Relaxed point defects in NbSb3O8 (P1)

Each is one defect in a periodic cell, named by the atoms that it adds and removes. Nearby atoms may have rearranged, and its site needn't be the most stable one. Unless it was free, the lattice is the bulk crystal's, which may come from another functional.

Sn in place of one Sb atom (Nb16O128Sb47Sn, charge -1), relaxed in r2SCAN:
192
Lattice="0.0188 -11.0179 -0.0069 9.7878 5.5059 0.0039 -0.0029 -0.0306 23.7353" pbc="T T T"
Nb 0.021 -11.007 0
O 1.025 -7.036 0.535
O 5.92 -7.038 0.527
O 1.015 -1.532 0.546
O 5.915 -1.525 0.533
O 1.451 -9.766 0.591
O 1.444 -4.261 0.582
O 6.332 -4.256 0.588
O 6.329 1.251 0.587
O 3.228 -7.948 1.793
O 4.101 -5.199 1.811
O 9.004 -5.2 1.83
O 3.217 -2.443 1.793
O 8.111 -2.442 1.801
O 4.095 0.313 1.816
O 8.994 0.309 1.818
O 8.101 3.066 1.805
Sb 4.642 -3.315 2.932
Sb 9.541 -3.316 2.938
Sb 4.635 2.195 2.939
Sb 9.532 2.195 2.94
Sb 2.663 -6.059 2.955
Sb 7.56 -6.059 2.963
Sb 2.657 -0.551 2.955
Sb 7.554 -0.551 2.958
O 4.058 -7.052 4.029
O 3.252 -4.297 4.038
O 8.151 -4.296 4.046
O 4.05 -1.544 4.03
O 8.945 -1.544 4.036
O 3.244 1.213 4.042
O 8.145 1.211 4.045
O 8.935 3.962 4.041
O 0.929 -8.636 5.23
O 1.502 -5.89 5.241
O 6.401 -5.891 5.242
O 0.92 -3.126 5.233
O 5.819 -3.128 5.232
O 1.492 -0.381 5.245
O 6.391 -0.382 5.244
O 5.811 2.382 5.234
Nb 2.383 -9.613 5.926
Nb 0.02 -6.857 5.934
Nb 4.919 -6.858 5.933
Nb 2.374 -4.102 5.929
Nb 7.273 -4.102 5.932
Nb 0.012 -1.347 5.941
Nb 4.91 -1.35 5.935
Nb 7.265 1.406 5.932
O 3.473 -8.216 6.515
O 3.858 -5.452 6.517
O 8.757 -5.453 6.52
O 3.463 -2.706 6.518
O 8.361 -2.707 6.524
O 3.85 0.057 6.52
O 8.748 0.056 6.522
O 8.352 2.801 6.526
O 1.61 -10.034 7.747
O 0.816 -7.28 7.749
O 5.716 -7.282 7.748
O 1.601 -4.526 7.75
O 6.497 -4.528 7.751
O 0.808 -1.771 7.755
O 5.707 -1.774 7.751
O 6.49 0.981 7.751
Sb 0.201 -9.136 8.91
Sb 2.226 -6.377 8.904
Sb 7.125 -6.377 8.905
Sb 0.192 -3.625 8.914
Sb 5.09 -3.627 8.914
Sb 2.218 -0.87 8.916
Sb 7.116 -0.87 8.906
Sb 5.081 1.884 8.912
O 1.661 -8.187 9.967
O 0.771 -5.433 9.971
O 5.667 -5.435 9.971
O 1.654 -2.681 9.973
O 6.555 -2.683 9.97
O 0.761 0.077 9.977
O 5.656 0.073 9.968
O 6.545 2.827 9.97
O 3.423 -6.691 11.145
O 3.412 -1.185 11.146
O 3.898 1.573 11.15
O 3.906 -3.94 11.153
O 8.808 -3.937 11.158
O 8.315 -1.186 11.15
O 8.8 1.571 11.153
O 8.304 4.326 11.153
Sb 2.451 -8.291 11.851
Sb 4.884 -5.539 11.86
Sb 2.442 -2.782 11.864
Sb 7.34 -2.784 11.86
Sb 4.875 -0.03 11.856
Sb 9.774 -0.03 11.863
Sb 7.332 2.727 11.858
Sb 9.765 5.48 11.874
O 1.464 -9.857 12.459
O 0.99 -7.098 12.464
O 5.885 -7.103 12.457
O 1.447 -4.348 12.466
O 6.345 -4.349 12.464
O 0.974 -1.595 12.465
O 5.875 -1.593 12.458
O 6.342 1.158 12.455
O 3.228 -8.008 13.646
O 4.115 -5.268 13.663
O 9.018 -5.262 13.666
O 3.214 -2.509 13.656
O 8.096 -2.497 13.661
O 4.116 0.249 13.652
O 8.997 0.246 13.66
O 8.099 3.003 13.656
Sb 2.662 -6.129 14.802
Sb 7.549 -6.108 14.812
Sb 4.687 -3.326 14.818
Sb 9.597 -3.31 14.831
Sb 2.645 -0.576 14.827
Sb 7.523 -0.603 14.793
Sb 4.691 2.167 14.802
Sb 9.575 2.174 14.811
O 3.285 1.171 15.835
O 4.079 -7.1 15.868
O 3.26 -4.33 15.868
O 8.176 -4.326 15.87
O 4.066 -1.581 15.872
O 8.937 -1.566 15.862
O 8.143 1.184 15.861
O 8.945 3.913 15.87
O 0.939 -8.557 16.99
O 1.504 -5.849 17.117
O 6.405 -5.837 17.072
O 0.979 -3.114 17.065
O 5.898 -3.086 17.055
O 1.467 -0.384 17.061
O 6.374 -0.322 17.088
O 5.885 2.428 17.072
Sb 2.428 -4.222 17.736
Sb 7.317 -4.227 17.729
Sn 2.406 1.311 17.74
Sb 7.321 1.29 17.735
Nb 4.883 -6.978 17.806
Nb 9.787 -1.485 17.786
Nb 0.007 -1.447 17.78
Nb 4.876 -1.439 17.802
O 3.904 -5.404 18.32
O 8.771 -5.445 18.321
O 8.749 0.057 18.314
O 3.494 -8.153 18.419
O 3.453 -2.704 18.368
O 8.354 -2.721 18.385
O 3.899 0.051 18.377
O 8.359 2.786 18.377
O 1.631 -10.051 19.62
O 0.812 -7.293 19.602
O 5.747 -7.271 19.605
O 1.668 -4.523 19.577
O 6.567 -4.531 19.576
O 0.81 -1.768 19.604
O 5.724 -1.787 19.605
O 6.553 0.984 19.576
Sb 0.224 -9.154 20.73
Sb 2.238 -6.393 20.738
Sb 7.16 -6.376 20.745
Sb 0.242 -3.633 20.711
Sb 5.138 -3.643 20.709
Sb 7.136 -0.875 20.741
Sb 2.221 -0.831 20.723
Sb 5.133 1.876 20.71
O 1.65 -8.185 21.826
O 0.82 -5.423 21.805
O 5.728 -5.418 21.808
O 1.646 -2.673 21.823
O 6.551 -2.679 21.823
O 0.794 0.083 21.836
O 5.71 0.093 21.805
O 6.551 2.833 21.823
O 3.897 -3.909 23.025
O 3.885 1.601 23.031
O 8.787 1.598 23.039
O 3.41 -6.663 23.052
O 8.792 -3.914 23.051
O 3.404 -1.152 23.071
O 8.303 -1.158 23.06
O 8.29 4.355 23.075
Sb 2.471 -8.279 23.688
Nb 0.009 -5.523 23.725
Nb 4.905 -5.525 23.725
Sb 2.461 -2.77 23.682
Sb 7.359 -2.77 23.693
Nb 4.894 -0.016 23.726
Sb 7.353 2.737 23.695

Sn in place of one Sb atom (Nb16O128Sb47Sn, charge +1), loosely relaxed in r2SCAN:
192
Lattice="0.0188 -11.0179 -0.0069 9.7878 5.5059 0.0039 -0.0029 -0.0306 23.7353" pbc="T T T"
Nb 4.935 -5.465 0.021
Nb 0.023 -5.442 0.005
Nb 4.905 0.032 0.026
O 1 -1.455 0.42
O 1.345 -9.681 0.466
O 1.056 -6.963 0.534
O 5.923 -7.019 0.547
O 6.443 -4.254 0.465
O 5.943 -1.508 0.486
O 1.436 -4.178 0.581
O 6.343 1.268 0.595
O 8.944 -5.134 1.697
O 8.182 -2.428 1.678
O 3.206 -7.944 1.801
O 4.119 -5.166 1.807
O 3.193 -2.396 1.79
O 4.087 0.331 1.824
O 8.989 0.348 1.805
O 8.138 3.112 1.773
Sb 7.561 -6.038 2.923
Sb 9.544 -3.297 2.888
Sb 7.558 -0.526 2.948
Sb 9.538 2.221 2.948
Sb 2.663 -6.018 2.969
Sb 4.634 -3.25 2.951
Sb 2.636 -0.507 2.991
Sb 4.634 2.224 2.952
O 4.051 -7.033 4.029
O 3.262 -4.267 4.04
O 8.142 -4.274 3.989
O 4.025 -1.52 4.041
O 8.962 -1.539 3.985
O 8.123 1.232 4.021
O 8.957 4.005 4.004
O 3.253 1.23 4.056
O 0.938 -8.627 5.22
O 1.508 -5.878 5.221
O 6.397 -5.883 5.224
O 0.919 -3.116 5.223
O 5.805 -3.117 5.209
O 1.512 -0.378 5.235
O 6.383 -0.373 5.223
O 5.793 2.385 5.233
Nb 2.381 -9.595 5.939
Nb 0.025 -6.853 5.916
Nb 4.921 -6.845 5.933
Nb 2.371 -4.089 5.937
Nb 7.267 -4.094 5.898
Nb 0.018 -1.334 5.929
Nb 7.254 1.414 5.93
Nb 4.913 -1.333 5.951
O 3.469 -8.201 6.525
O 3.855 -5.441 6.516
O 8.761 -5.435 6.483
O 3.462 -2.695 6.523
O 8.356 -2.697 6.478
O 3.855 0.07 6.535
O 8.745 0.062 6.483
O 8.347 2.817 6.486
O 0.796 -7.28 7.742
O 5.723 -7.281 7.747
O 6.509 -4.524 7.735
O 1.595 -10.036 7.751
O 1.586 -4.524 7.752
O 0.787 -1.767 7.754
O 5.721 -1.774 7.753
O 6.499 0.982 7.755
Sb 0.183 -9.14 8.907
Sb 2.206 -6.376 8.898
Sb 7.128 -6.375 8.896
Sb 0.173 -3.631 8.914
Sb 5.1 -3.622 8.894
Sb 2.197 -0.866 8.912
Sb 7.121 -0.872 8.925
Sb 5.086 1.885 8.909
O 1.631 -8.189 9.973
O 0.757 -5.434 9.984
O 5.679 -5.431 9.969
O 1.622 -2.679 9.98
O 6.545 -2.681 9.986
O 0.751 0.081 9.995
O 5.661 0.071 9.982
O 6.538 2.832 9.983
O 3.425 -6.722 11.138
O 3.877 -3.97 11.144
O 8.783 -3.958 11.19
O 3.412 -1.21 11.159
O 8.311 -1.21 11.185
O 3.871 1.541 11.157
O 8.776 1.55 11.186
O 8.301 4.311 11.19
Sb 2.438 -8.314 11.84
Sb 4.875 -5.558 11.836
Sb 2.426 -2.805 11.848
Sb 7.32 -2.802 11.878
Sb 4.867 -0.049 11.861
Sb 9.764 -0.048 11.878
Sb 7.31 2.713 11.871
Sb 9.755 5.465 11.888
O 1.428 -9.85 12.498
O 1.018 -7.091 12.493
O 5.876 -7.104 12.482
O 1.418 -4.347 12.494
O 6.295 -4.346 12.496
O 0.991 -1.59 12.498
O 5.876 -1.599 12.497
O 6.306 1.158 12.487
O 3.233 -8.031 13.647
O 4.07 -5.287 13.643
O 9.012 -5.277 13.712
O 8.084 -2.551 13.704
O 3.22 -2.546 13.651
O 4.09 0.222 13.667
O 9.01 0.188 13.708
O 8.069 2.972 13.684
Sb 2.663 -6.217 14.747
Sb 4.653 -3.414 14.793
Sb 9.569 -3.4 14.816
Sb 2.651 -0.664 14.796
Sb 4.692 2.128 14.819
Sb 9.565 2.118 14.781
Sb 7.544 -6.148 14.868
Sb 7.511 -0.651 14.851
O 4.094 -7.129 15.849
O 3.24 -4.401 15.885
O 4.076 -1.646 15.868
O 3.247 1.145 15.876
O 8.19 1.108 15.906
O 8.932 3.854 15.901
O 8.236 -4.402 15.977
O 8.849 -1.701 16.014
O 1.04 -3.122 17.028
O 6.272 -0.251 17.009
O 5.946 2.475 17.036
O 0.986 -8.61 17.083
O 6.355 -5.791 17.111
O 1.435 -0.337 17.076
O 1.402 -5.868 17.24
O 6.127 -2.978 17.164
Sb 2.407 1.256 17.728
Sb 7.293 1.261 17.737
Nb 4.906 -6.986 17.798
Sb 2.441 -4.241 17.75
Nb 0.012 -1.531 17.778
Nb 4.898 -1.473 17.79
Nb 9.795 -1.505 17.818
Sb 7.387 -4.27 17.853
O 3.481 -8.257 18.339
O 3.845 -5.482 18.326
O 3.53 -2.763 18.347
O 8.704 -5.623 18.398
O 8.574 -0.136 18.358
O 3.812 0.022 18.358
O 8.448 2.647 18.402
O 8.621 -3.032 18.894
O 1.578 -10.029 19.514
O 5.717 -7.283 19.586
O 6.506 -4.55 19.613
O 1.664 -4.509 19.572
O 0.875 -1.798 19.559
O 5.702 -1.716 19.585
O 6.486 1.006 19.56
O 0.748 -7.254 19.724
Sn 0.218 -9.061 20.704
Sb 0.261 -3.62 20.733
Sb 2.201 -0.797 20.707
Sb 7.107 -0.798 20.714
Sb 2.264 -6.377 20.8
Sb 7.122 -6.382 20.77
Sb 5.089 -3.637 20.753
Sb 5.072 1.878 20.755
O 0.68 0.107 21.679
O 1.675 -8.132 21.841
O 0.87 -5.358 21.833
O 5.674 -5.411 21.794
O 1.686 -2.635 21.802
O 6.497 -2.606 21.783
O 5.684 0.14 21.806
O 6.503 2.847 21.836
O 8.799 -3.813 22.561
O 3.432 -6.613 23.043
O 3.94 -3.863 23.025
O 8.334 -1.096 23.005
O 3.895 1.636 23.048
O 8.799 1.653 23.019
O 8.233 4.409 23.027
O 3.405 -1.104 23.06
Sb 7.401 -2.723 23.578
Sb 2.489 -8.227 23.686
Nb 9.785 -5.518 23.661
Sb 2.497 -2.732 23.666
Sb 7.351 2.758 23.691

Sn in place of one Sb atom (Nb16O128Sb47Sn, charge +3), loosely relaxed in r2SCAN:
192
Lattice="0.0188 -11.0179 -0.0069 9.7878 5.5059 0.0039 -0.0029 -0.0306 23.7353" pbc="T T T"
Nb 0.011 -5.531 0.048
Nb 4.91 -5.527 0.026
Nb 0.002 -0.023 0.045
Nb 4.896 -0.004 0.016
O 1.021 -7.078 0.514
O 5.923 -7.082 0.451
O 6.351 -4.292 0.506
O 1.017 -1.57 0.503
O 5.912 -1.561 0.453
O 6.347 1.216 0.5
O 1.461 -9.806 0.554
O 1.455 -4.296 0.553
O 3.243 -7.958 1.781
O 4.103 -5.22 1.793
O 8.977 -5.22 1.799
O 3.235 -2.451 1.775
O 8.103 -2.451 1.778
O 4.094 0.294 1.788
O 8.964 0.294 1.804
O 8.097 3.055 1.77
Sb 9.519 2.214 2.949
Sb 2.664 -6.052 2.98
Sb 7.54 -6.05 2.983
Sb 4.657 -3.284 2.96
Sb 9.531 -3.291 2.951
Sb 2.657 -0.542 2.977
Sb 7.527 -0.537 3.002
Sb 4.648 2.224 2.968
O 4.068 -7.052 4.032
O 3.271 -4.294 4.035
O 8.147 -4.298 4.039
O 4.06 -1.54 4.03
O 8.938 -1.542 4.031
O 3.26 1.215 4.038
O 8.138 1.216 4.048
O 8.924 3.963 4.033
O 0.944 -8.603 5.211
O 1.499 -5.86 5.229
O 6.396 -5.867 5.249
O 0.942 -3.091 5.215
O 5.836 -3.095 5.239
O 1.485 -0.35 5.223
O 5.825 2.408 5.248
O 6.391 -0.354 5.254
Nb 2.389 -9.585 5.919
Nb 0.029 -6.834 5.939
Nb 2.383 -4.077 5.92
Nb 7.28 -4.083 5.942
Nb 0.019 -1.324 5.93
Nb 4.929 -6.841 5.962
Nb 4.921 -1.329 5.965
Nb 7.268 1.425 5.96
O 3.491 -8.21 6.524
O 3.84 -5.451 6.527
O 8.745 -5.454 6.524
O 3.494 -2.705 6.527
O 8.395 -2.708 6.526
O 3.824 0.057 6.522
O 8.735 0.058 6.529
O 8.394 2.796 6.542
O 1.6 -10.003 7.748
O 1.587 -4.479 7.748
O 0.835 -7.243 7.757
O 5.725 -7.245 7.79
O 6.51 -4.485 7.777
O 0.844 -1.728 7.756
O 5.713 -1.709 7.797
O 6.499 1.026 7.801
Sb 0.21 -9.068 8.904
Sb 2.232 -6.301 8.899
Sb 7.132 -6.312 8.923
Sb 5.096 -3.559 8.924
Sb 0.217 -3.528 8.895
Sb 2.232 -0.782 8.9
Sb 7.138 -0.797 8.946
Sb 5.094 1.938 8.965
O 1.671 -8.125 9.98
O 0.788 -5.348 9.994
O 5.713 -5.345 10.016
O 1.668 -2.592 9.996
O 6.522 -2.591 10.031
O 0.788 0.149 10.003
O 5.768 0.198 10.11
O 6.496 2.925 10.069
O 3.48 -6.655 11.152
O 3.893 -3.888 11.161
O 8.806 -3.897 11.199
O 8.37 -1.162 11.175
O 3.484 -1.119 11.247
O 3.908 1.605 11.203
O 8.698 1.584 11.227
O 8.331 4.38 11.223
Sb 2.465 -8.233 11.839
Sb 0.031 -10.984 11.87
Sb 0.01 -5.475 11.853
Sb 4.898 -5.462 11.866
Sb 2.454 -2.718 11.865
Sb 7.358 -2.728 11.869
Sb 7.316 2.815 11.919
Sb 4.905 0.057 11.951
O 1.459 -9.766 12.524
O 1.059 -7.001 12.509
O 1.408 -4.241 12.515
O 6.294 -4.208 12.541
O 1.016 -1.512 12.521
O 5.96 -6.937 12.592
O 6.024 -1.411 12.598
O 6.187 1.405 12.781
O 3.314 -7.972 13.616
O 4.079 -5.192 13.655
O 9.043 -5.194 13.715
O 3.244 -2.467 13.669
O 8.174 -2.472 13.691
O 9.002 0.28 13.676
O 8.123 3.068 13.728
O 4.181 0.292 13.828
Sb 2.678 -6.152 14.752
Sb 7.607 -6.114 14.833
Sb 4.668 -3.354 14.83
Sb 7.608 -0.688 14.778
Sb 9.585 2.17 14.848
Sb 9.62 -3.345 14.878
Sb 2.612 -0.656 14.866
Sn 4.586 2.093 14.882
O 4.158 -7.087 15.769
O 8.174 1.102 15.819
O 9 3.907 15.847
O 3.228 -4.359 15.86
O 8.184 -4.347 15.881
O 4.021 -1.641 15.901
O 9.004 -1.627 15.854
O 3.152 1.115 15.914
O 5.857 2.313 16.608
O 6.347 -0.425 16.95
O 0.957 -8.664 17.008
O 6.429 -5.918 16.988
O 0.94 -3.158 16.986
O 5.859 -3.164 17.028
O 1.478 -5.915 17.08
O 1.438 -0.415 17.094
Sb 7.241 1.201 17.622
Sb 2.372 -4.28 17.713
Sb 7.293 -4.268 17.734
Nb 4.886 -6.99 17.751
Nb 4.852 -1.532 17.826
Sb 2.356 1.213 17.755
Nb 9.787 -1.498 17.877
Nb 9.745 3.987 17.87
O 3.541 -8.312 18.233
O 3.883 -5.503 18.23
O 8.254 2.739 18.22
O 8.736 -5.502 18.313
O 8.354 -2.767 18.343
O 3.831 -0.004 18.303
O 8.705 0.011 18.254
O 3.449 -2.793 18.35
O 6.449 0.945 19.423
O 5.777 -7.344 19.467
O 6.512 -4.588 19.53
O 1.67 -10.046 19.576
O 0.84 -7.303 19.594
O 1.662 -4.572 19.551
O 0.793 -1.811 19.588
O 5.73 -1.816 19.561
Sb 7.149 -6.433 20.736
Sb 5.114 1.808 20.701
Sb 0.225 -9.23 20.785
Sb 2.285 -6.45 20.815
Sb 0.223 -3.753 20.772
Sb 5.118 -3.714 20.757
Sb 2.251 -0.945 20.808
Sb 7.135 -0.933 20.758
O 5.69 0.067 21.733
O 1.656 -8.222 21.82
O 0.844 -5.463 21.801
O 5.694 -5.478 21.751
O 1.641 -2.727 21.81
O 6.576 -2.721 21.779
O 0.814 0.051 21.801
O 6.562 2.786 21.754
O 3.386 -6.678 23
O 3.915 -3.94 22.963
O 8.833 -3.93 22.986
O 3.384 -1.177 22.983
O 8.307 -1.17 22.99
O 3.895 1.572 22.975
O 8.828 1.575 22.974
O 8.293 4.338 22.99
Sb 2.499 -8.311 23.688
Sb 2.494 -2.804 23.681
Sb 7.399 -2.79 23.668
Sb 7.392 2.713 23.652

Sn in place of one Sb atom (Nb16O128Sb47Sn, charge +2, atomic moments summing to 0.8 μB), loosely relaxed in r2SCAN:
192
Lattice="0.0188 -11.0179 -0.0069 9.7878 5.5059 0.0039 -0.0029 -0.0306 23.7353" pbc="T T T"
Nb 4.903 -5.522 0.016
Nb 4.887 0 0.007
Nb 9.79 -0.017 0.044
Nb 9.781 5.489 0.042
O 1.014 -7.067 0.523
O 5.914 -7.075 0.471
O 6.34 -4.284 0.524
O 1.011 -1.56 0.514
O 5.904 -1.553 0.472
O 6.335 1.222 0.522
O 1.447 -9.796 0.562
O 1.441 -4.285 0.562
O 3.232 -7.96 1.785
O 4.099 -5.215 1.798
O 8.974 -5.214 1.805
O 3.225 -2.451 1.78
O 8.099 -2.45 1.783
O 4.088 0.296 1.794
O 8.962 0.297 1.809
O 8.093 3.055 1.777
Sb 4.65 -3.297 2.948
Sb 9.529 -3.3 2.943
Sb 9.517 2.207 2.943
Sb 2.661 -6.057 2.977
Sb 7.539 -6.057 2.982
Sb 2.653 -0.549 2.974
Sb 7.527 -0.544 2.997
Sb 4.641 2.211 2.955
O 4.066 -7.057 4.029
O 3.266 -4.298 4.035
O 8.147 -4.301 4.038
O 4.058 -1.545 4.028
O 8.939 -1.546 4.03
O 3.257 1.209 4.038
O 8.138 1.212 4.047
O 8.927 3.96 4.032
O 0.944 -8.615 5.212
O 1.502 -5.872 5.228
O 6.4 -5.878 5.243
O 0.938 -3.104 5.218
O 5.834 -3.107 5.233
O 1.487 -0.361 5.224
O 6.393 -0.366 5.249
O 5.824 2.397 5.239
Nb 2.389 -9.596 5.919
Nb 0.029 -6.844 5.938
Nb 2.382 -4.088 5.923
Nb 7.279 -4.091 5.939
Nb 0.02 -1.335 5.934
Nb 4.929 -6.851 5.952
Nb 4.921 -1.34 5.958
Nb 7.269 1.418 5.953
O 3.491 -8.218 6.519
O 3.846 -5.458 6.518
O 8.751 -5.457 6.518
O 3.49 -2.711 6.522
O 8.388 -2.711 6.522
O 3.831 0.05 6.518
O 8.742 0.054 6.522
O 8.384 2.796 6.536
O 1.606 -10.018 7.745
O 1.597 -4.497 7.747
O 0.837 -7.257 7.751
O 5.727 -7.262 7.775
O 6.507 -4.502 7.766
O 0.845 -1.741 7.753
O 5.714 -1.73 7.785
O 6.497 1.006 7.785
Sb 0.213 -9.089 8.909
Sb 2.241 -6.327 8.893
Sb 7.137 -6.333 8.912
Sb 0.221 -3.557 8.908
Sb 5.097 -3.582 8.925
Sb 2.236 -0.802 8.897
Sb 7.137 -0.82 8.936
Sb 5.098 1.918 8.953
O 1.683 -8.15 9.971
O 0.793 -5.379 9.981
O 5.704 -5.377 9.999
O 1.681 -2.618 9.989
O 6.54 -2.623 10.012
O 0.788 0.126 9.993
O 6.525 2.89 10.033
O 5.75 0.162 10.079
O 3.47 -6.662 11.149
O 3.92 -3.891 11.164
O 8.826 -3.904 11.185
O 8.356 -1.165 11.173
O 3.47 -1.118 11.249
O 3.929 1.603 11.206
O 8.75 1.582 11.199
O 8.332 4.369 11.196
Sb 2.472 -8.251 11.839
Sb 0.018 -5.497 11.85
Sb 0.031 -11.002 11.867
Sb 4.905 -5.486 11.864
Sb 2.463 -2.733 11.867
Sb 7.362 -2.749 11.864
Sb 4.918 0.041 11.941
Sb 7.338 2.789 11.892
O 1.48 -9.8 12.503
O 1.046 -7.038 12.49
O 5.943 -6.998 12.549
O 1.442 -4.282 12.492
O 6.333 -4.265 12.513
O 1.005 -1.543 12.503
O 5.984 -1.472 12.566
O 6.262 1.331 12.696
O 3.304 -7.971 13.623
O 4.098 -5.206 13.654
O 9.041 -5.215 13.695
O 3.236 -2.469 13.673
O 8.164 -2.483 13.679
O 9.023 0.267 13.667
O 8.124 3.05 13.699
O 4.214 0.316 13.835
Sb 2.666 -6.119 14.749
Sb 7.587 -6.117 14.803
Sb 4.681 -3.343 14.833
Sb 7.606 -0.672 14.763
Sb 9.587 2.18 14.837
Sb 9.609 -3.349 14.87
Sb 2.617 -0.644 14.856
Sn 4.556 2.121 14.92
O 4.125 -7.064 15.792
O 8.169 1.123 15.823
O 8.983 3.918 15.848
O 3.225 -4.339 15.866
O 8.165 -4.338 15.882
O 4.013 -1.623 15.909
O 8.993 -1.617 15.859
O 3.142 1.12 15.931
O 5.845 2.341 16.618
O 0.958 -8.639 17.047
O 6.398 -5.888 17.033
O 0.932 -3.131 17.022
O 6.318 -0.387 16.988
O 1.465 -5.883 17.091
O 5.853 -3.134 17.059
O 1.425 -0.39 17.098
Sb 7.24 1.224 17.626
Sb 2.364 -4.254 17.72
Sb 7.289 -4.248 17.737
Nb 4.876 -6.961 17.766
Nb 4.845 -1.511 17.829
Sb 2.347 1.229 17.774
Nb 9.774 -1.482 17.863
Nb 9.729 4.006 17.853
O 8.228 2.773 18.232
O 3.535 -8.301 18.253
O 3.862 -5.484 18.258
O 8.734 -5.473 18.32
O 3.811 0.009 18.334
O 8.701 0.038 18.264
O 3.434 -2.772 18.365
O 8.338 -2.739 18.355
O 6.454 0.97 19.442
O 5.754 -7.325 19.491
O 6.518 -4.564 19.547
O 1.655 -10.037 19.594
O 0.819 -7.286 19.602
O 1.654 -4.557 19.565
O 0.768 -1.796 19.594
O 5.705 -1.796 19.583
Sb 7.143 -6.419 20.736
Sb 5.11 -3.696 20.747
Sb 5.103 1.827 20.698
Sb 0.207 -9.208 20.784
Sb 2.262 -6.43 20.797
Sb 0.208 -3.731 20.762
Sb 2.224 -0.93 20.789
Sb 7.121 -0.913 20.753
O 1.64 -8.209 21.826
O 5.693 -5.465 21.766
O 0.828 -5.45 21.807
O 1.623 -2.715 21.817
O 6.563 -2.706 21.789
O 0.796 0.062 21.808
O 5.684 0.08 21.75
O 6.548 2.798 21.768
O 3.382 -6.673 23.018
O 3.902 -3.935 22.983
O 8.817 -3.924 22.998
O 3.379 -1.172 23.004
O 8.299 -1.166 23.008
O 3.882 1.578 22.995
O 8.811 1.58 22.988
O 8.283 4.341 23.012
Sb 2.483 -8.303 23.688
Sb 2.48 -2.797 23.681
Sb 7.382 -2.786 23.671
Sb 7.373 2.716 23.659
